Relaxed crystal structures

Gd2W4O15 (P21/c), relaxed in r2SCAN:
{"group": "P2_1/c", "cell": {"a": 6.79, "b": 9.753, "c": 10.765, "beta": 105.64}, "sites": [["Gd", "4e", 0.2893, 0.0239, 0.7234], ["W", "4e", 0.1137, 0.0971, 0.1534], ["W", "4e", 0.4172, 0.7456, 0.9887], ["O", "2a", 0, 0, 0], ["O", "4e", 0.0567, 0.03, 0.2919], ["O", "4e", 0.1104, 0.2227, 0.6469], ["O", "4e", 0.2463, 0.6336, 0.3862], ["O", "4e", 0.2833, 0.6546, 0.0824], ["O", "4e", 0.3749, 0.0584, 0.1783], ["O", "4e", 0.3789, 0.1664, 0.9031], ["O", "4e", 0.4837, 0.1296, 0.6049]]}

Gd4W4SiO20 (I41/a), relaxed in r2SCAN:
{"group": "I4_1/a", "origin": 1, "cell": {"a": 11.509, "c": 11.408}, "sites": [["Si", "4a", 0, 0, 0], ["Gd", "16f", 0.2981, 0.9066, -0.0013], ["W", "16f", 0.2068, 0.6006, 0.0021], ["O", "16f", 0.3117, 0.5472, 0.1008], ["O", "16f", 0.0939, 0.6753, 0.0811], ["O", "16f", 0.1456, 0.4819, 0.9255], ["O", "16f", 0.281, 0.7141, 0.92], ["O", "16f", 0.1034, 0.9343, 0.0783]]}

LiGd3W3SiO16 (P-4), relaxed in r2SCAN:
{"group": "P-4", "cell": {"a": 5.109, "c": 11.449}, "sites": [["Si", "1a", 0, 0, 0], ["Li", "1b", 0, 0, 0.5], ["Gd", "1c", 0.5, 0.5, 0], ["W", "1d", 0.5, 0.5, 0.5], ["W", "2g", 0, 0.5, 0.2208], ["Gd", "2g", 0, 0.5, 0.7467], ["O", "4h", 0.1848, 0.1982, 0.0804], ["O", "4h", 0.7567, 0.6464, 0.5831], ["O", "4h", 0.2884, 0.6718, 0.1637], ["O", "4h", 0.8541, 0.7314, 0.3166]]}

Gd3W2P3N12 (Ia-3d), relaxed in r2SCAN:
{"group": "Ia-3d", "cell": {"a": 12.158}, "sites": [["Gd", "24c", 0.125, 0, 0.25], ["W", "16a", 0, 0, 0], ["P", "24d", 0.375, 0, 0.25], ["N", "96h", 0.0409, 0.0473, 0.6536]]}

Gd2Be3W2O12 (I41/acd), relaxed in r2SCAN:
{"group": "I4_1/acd", "origin": 2, "cell": {"a": 11.836, "c": 11.938}, "sites": [["Gd", "16e", 0.1172, 0, 0.25], ["W", "16c", 0, 0, 0], ["Be", "8a", 0, 0.25, 0.375], ["Be", "16e", 0.3742, 0, 0.25], ["O", "32g", 0.0411, 0.0402, 0.6499], ["O", "32g", 0.6524, 0.0334, 0.0503], ["O", "32g", 0.0486, 0.6485, 0.0376]]}

Na2Gd3VW4O20 (I-4), relaxed in r2SCAN:
{"group": "I-4", "cell": {"a": 11.664, "c": 11.246}, "sites": [["V", "2a", 0, 0, 0], ["V", "2c", 0, 0.5, 0.25], ["Gd", "2b", 0, 0, 0.5], ["Gd", "2d", 0, 0.5, 0.75], ["Na", "8g", 0.2965, 0.9003, 0.0009], ["Gd", "8g", 0.7008, 0.5991, 0.2566], ["W", "8g", 0.1957, 0.5945, 0.0073], ["W", "8g", 0.8026, 0.9007, 0.2454], ["O", "8g", 0.3166, 0.5263, 0.0843], ["O", "8g", 0.0892, 0.6748, 0.0842], ["O", "8g", 0.1308, 0.4908, 0.9135], ["O", "8g", 0.2633, 0.6963, 0.9123], ["O", "8g", 0.1041, 0.9411, 0.0913], ["O", "8g", 0.6868, 0.9682, 0.1688], ["O", "8g", 0.9101, 0.8251, 0.1658], ["O", "8g", 0.8728, 0.0094, 0.3338], ["O", "8g", 0.7398, 0.7901, 0.3337], ["O", "8g", 0.882, 0.5425, 0.1676]]}

Gd2W3O12 (Ia-3d), relaxed in r2SCAN:
{"group": "Ia-3d", "cell": {"a": 13.916}, "sites": [["Gd", "16a", 0, 0, 0], ["W", "24d", 0.375, 0, 0.25], ["O", "96h", 0.0504, 0.0369, 0.6532]]}

Gd2W3O12 (Ia-3d), relaxed in HSE06:
{"group": "Ia-3d", "cell": {"a": 14.004}, "sites": [["Gd", "16a", 0, 0, 0], ["W", "24d", 0.375, 0, 0.25], ["O", "96h", 0.051, 0.0334, 0.6531]]}

GdW2O6N (Pa-3), relaxed in r2SCAN:
{"group": "Pa-3", "cell": {"a": 9.608}, "sites": [["Gd", "4a", 0, 0, 0], ["N", "4b", 0.5, 0.5, 0.5], ["W", "8c", 0.3894, 0.3894, 0.3894], ["O", "24d", 0.4363, 0.2124, 0.4131]]}

Gd2W3O12 (P213), relaxed in r2SCAN:
{"group": "P2_13", "cell": {"a": 11.618}, "sites": [["Gd", "4a", 0.5878, 0.5878, 0.5878], ["Gd", "4a", 0.8676, 0.8676, 0.8676], ["W", "12b", 0.6279, 0.4513, 0.2746], ["O", "12b", 0.6401, 0.501, 0.4185], ["O", "12b", 0.7609, 0.4681, 0.2014], ["O", "12b", 0.5894, 0.3034, 0.2757], ["O", "12b", 0.5194, 0.5311, 0.2022]]}

Gd2W2MoO12 (P212121), relaxed in HSE06:
{"group": "P2_12_12_1", "cell": {"a": 11.642, "b": 11.646, "c": 11.642}, "sites": [["Gd", "4a", 0.5901, 0.5882, 0.589], ["Gd", "4a", 0.8682, 0.8683, 0.8672], ["Mo", "4a", 0.6269, 0.4531, 0.2755], ["W", "4a", 0.2754, 0.6277, 0.4546], ["W", "4a", 0.4534, 0.2747, 0.627], ["O", "4a", 0.6393, 0.5072, 0.4153], ["O", "4a", 0.4164, 0.6386, 0.5099], ["O", "4a", 0.5104, 0.4148, 0.6395], ["O", "4a", 0.7573, 0.4669, 0.2019], ["O", "4a", 0.2025, 0.7602, 0.468], ["O", "4a", 0.4657, 0.2005, 0.7588], ["O", "4a", 0.5903, 0.3074, 0.2828], ["O", "4a", 0.283, 0.5904, 0.3076], ["O", "4a", 0.3067, 0.2846, 0.5894], ["O", "4a", 0.5196, 0.5289, 0.202], ["O", "4a", 0.1995, 0.5203, 0.5306], ["O", "4a", 0.5286, 0.1991, 0.5188]]}

Gd2W3O12 (P213), relaxed in HSE06:
{"group": "P2_13", "cell": {"a": 11.664}, "sites": [["Gd", "4a", 0.5893, 0.5893, 0.5893], ["Gd", "4a", 0.8682, 0.8682, 0.8682], ["W", "12b", 0.6271, 0.4536, 0.2755], ["O", "12b", 0.6388, 0.5102, 0.4156], ["O", "12b", 0.759, 0.4665, 0.202], ["O", "12b", 0.59, 0.307, 0.2847], ["O", "12b", 0.5194, 0.5287, 0.1996]]}

Gd7ScW12O48 (R3), relaxed in HSE06:
{"group": "R3", "cell": {"a": 16.375, "c": 19.989}, "sites": [["Sc", "3a", 0, 0, 0.5899], ["Gd", "3a", 0, 0, 0.8661], ["Gd", "9b", 0.7717, 0.0479, 0.1346], ["Gd", "9b", 0.5855, 0.673, 0.0458], ["W", "9b", 0.1724, 0.1717, 0.4597], ["W", "9b", 0.805, 0.2905, 0.0592], ["W", "9b", 0.1884, 0.9603, 0.1829], ["W", "9b", 0.8251, 0.5755, 0.2992], ["O", "9b", 0.1114, 0.0965, 0.5279], ["O", "9b", 0.7666, 0.1727, 0.0832], ["O", "9b", 0.2101, 0.0688, 0.1484], ["O", "9b", 0.8955, 0.6548, 0.236], ["O", "9b", 0.2821, 0.2682, 0.4845], ["O", "9b", 0.7457, 0.2957, 0.9866], ["O", "9b", 0.072, 0.8708, 0.1649], ["O", "9b", 0.8982, 0.5682, 0.361], ["O", "9b", 0.1935, 0.1069, 0.3983], ["O", "9b", 0.7817, 0.3472, 0.1256], ["O", "9b", 0.2686, 0.9304, 0.1469], ["O", "9b", 0.7548, 0.6171, 0.336], ["O", "9b", 0.1036, 0.2161, 0.4241], ["O", "9b", 0.928, 0.35, 0.0447], ["O", "9b", 0.205, 0.9717, 0.2707], ["O", "9b", 0.7524, 0.4632, 0.2634]]}

Gd8W9Mo3O48 (R3), relaxed in HSE06:
{"group": "R3", "cell": {"a": 16.461, "c": 20.166}, "sites": [["Gd", "3a", 0, 0, 0.5878], ["Gd", "3a", 0, 0, 0.8664], ["Gd", "9b", 0.7743, 0.0477, 0.1365], ["Gd", "9b", 0.5887, 0.6766, 0.0426], ["W", "9b", 0.1754, 0.1771, 0.4506], ["W", "9b", 0.8077, 0.2891, 0.0636], ["Mo", "9b", 0.1893, 0.9589, 0.1827], ["W", "9b", 0.8278, 0.5745, 0.2986], ["O", "9b", 0.1182, 0.1049, 0.5198], ["O", "9b", 0.7711, 0.173, 0.089], ["O", "9b", 0.2097, 0.0662, 0.1502], ["O", "9b", 0.9017, 0.6551, 0.2379], ["O", "9b", 0.2832, 0.275, 0.4748], ["O", "9b", 0.7484, 0.289, 0.9905], ["O", "9b", 0.0732, 0.8711, 0.1683], ["O", "9b", 0.8952, 0.5644, 0.3629], ["O", "9b", 0.1977, 0.1113, 0.3916], ["O", "9b", 0.7816, 0.3464, 0.1272], ["O", "9b", 0.2646, 0.9274, 0.1437], ["O", "9b", 0.7557, 0.6153, 0.3323], ["O", "9b", 0.1025, 0.216, 0.4152], ["O", "9b", 0.93, 0.3494, 0.0489], ["O", "9b", 0.2113, 0.9709, 0.2682], ["O", "9b", 0.757, 0.4635, 0.2615]]}

Gd8W7Mo5O48 (P1), relaxed in r2SCAN:
{"group": "P1", "cell": {"a": 11.603, "b": 11.603, "c": 11.593, "alpha": 89.99, "beta": 90.02, "gamma": 89.99}, "sites": [["Gd", "1a", 0.5878, 0.5878, 0.5878], ["Gd", "1a", 0.9112, 0.4138, 0.0877], ["Gd", "1a", 0.411, 0.0879, 0.9132], ["Gd", "1a", 0.0884, 0.9132, 0.4133], ["Gd", "1a", 0.8671, 0.8684, 0.8674], ["Gd", "1a", 0.6325, 0.1331, 0.3674], ["Gd", "1a", 0.1325, 0.3689, 0.6331], ["Gd", "1a", 0.3673, 0.6334, 0.1339], ["Mo", "1a", 0.6276, 0.4517, 0.2748], ["Mo", "1a", 0.872, 0.55, 0.7744], ["Mo", "1a", 0.3723, 0.9517, 0.2262], ["Mo", "1a", 0.1271, 0.0502, 0.726], ["Mo", "1a", 0.2744, 0.6292, 0.4525], ["W", "1a", 0.7743, 0.8721, 0.5484], ["W", "1a", 0.2251, 0.3727, 0.9525], ["W", "1a", 0.7251, 0.1292, 0.0485], ["W", "1a", 0.451, 0.2749, 0.6282], ["W", "1a", 0.5483, 0.7749, 0.8728], ["W", "1a", 0.9513, 0.2263, 0.3726], ["W", "1a", 0.0486, 0.7266, 0.1283], ["O", "1a", 0.64, 0.4994, 0.4187], ["O", "1a", 0.8596, 0.502, 0.9182], ["O", "1a", 0.3589, -0.0001, 0.0825], ["O", "1a", 0.1401, 1.0016, 0.5825], ["O", "1a", 0.4182, 0.6404, 0.5007], ["O", "1a", 0.9189, 0.8608, 0.4999], ["O", "1a", 0.0805, 0.361, 0.0012], ["O", "1a", 0.5805, 0.1404, 0.9999], ["O", "1a", 0.5013, 0.4187, 0.6414], ["O", "1a", 0.4977, 0.9186, 0.86], ["O", "1a", 0.0019, 0.0825, 0.36], ["O", "1a", 0.9984, 0.5827, 0.1411], ["O", "1a", 0.7594, 0.4699, 0.2016], ["O", "1a", 0.74, 0.532, 0.7013], ["O", "1a", 0.2405, 0.9687, 0.2998], ["O", "1a", 0.2588, 0.0324, 0.7997], ["O", "1a", 0.2023, 0.7617, 0.4701], ["O", "1a", 0.7018, 0.7386, 0.5309], ["O", "1a", 0.2978, 0.2393, 0.97], ["O", "1a", 0.7973, 0.2629, 0.0308], ["O", "1a", 0.467, 0.201, 0.7613], ["O", "1a", 0.5324, 0.7014, 0.7395], ["O", "1a", 0.9667, 0.2997, 0.2392], ["O", "1a", 0.032, 0.8003, 0.2614], ["O", "1a", 0.5902, 0.3043, 0.2743], ["O", "1a", 0.9094, 0.6973, 0.7742], ["O", "1a", 0.4108, 0.8047, 0.2258], ["O", "1a", 0.0896, 0.1975, 0.7256], ["O", "1a", 0.274, 0.5914, 0.3051], ["O", "1a", 0.7738, 0.9108, 0.6965], ["O", "1a", 0.2252, 0.4112, 0.8043], ["O", "1a", 0.7257, 0.0907, 0.1966], ["O", "1a", 0.3032, 0.277, 0.589], ["O", "1a", 0.6962, 0.7771, 0.912], ["O", "1a", 0.8036, 0.2241, 0.4122], ["O", "1a", 0.1965, 0.725, 0.0896], ["O", "1a", 0.519, 0.5316, 0.2043], ["O", "1a", 0.9804, 0.4701, 0.7035], ["O", "1a", 0.4805, 0.0322, 0.2967], ["O", "1a", 0.0185, 0.9704, 0.7966], ["O", "1a", 0.2026, 0.5215, 0.5325], ["O", "1a", 0.7018, 0.9803, 0.4678], ["O", "1a", 0.2973, 0.481, 0.033], ["O", "1a", 0.7977, 0.0211, 0.968], ["O", "1a", 0.531, 0.2027, 0.5195], ["O", "1a", 0.4686, 0.7021, 0.9813], ["O", "1a", 0.0313, 0.2993, 0.4808], ["O", "1a", 0.9688, 0.7989, 0.0194]]}
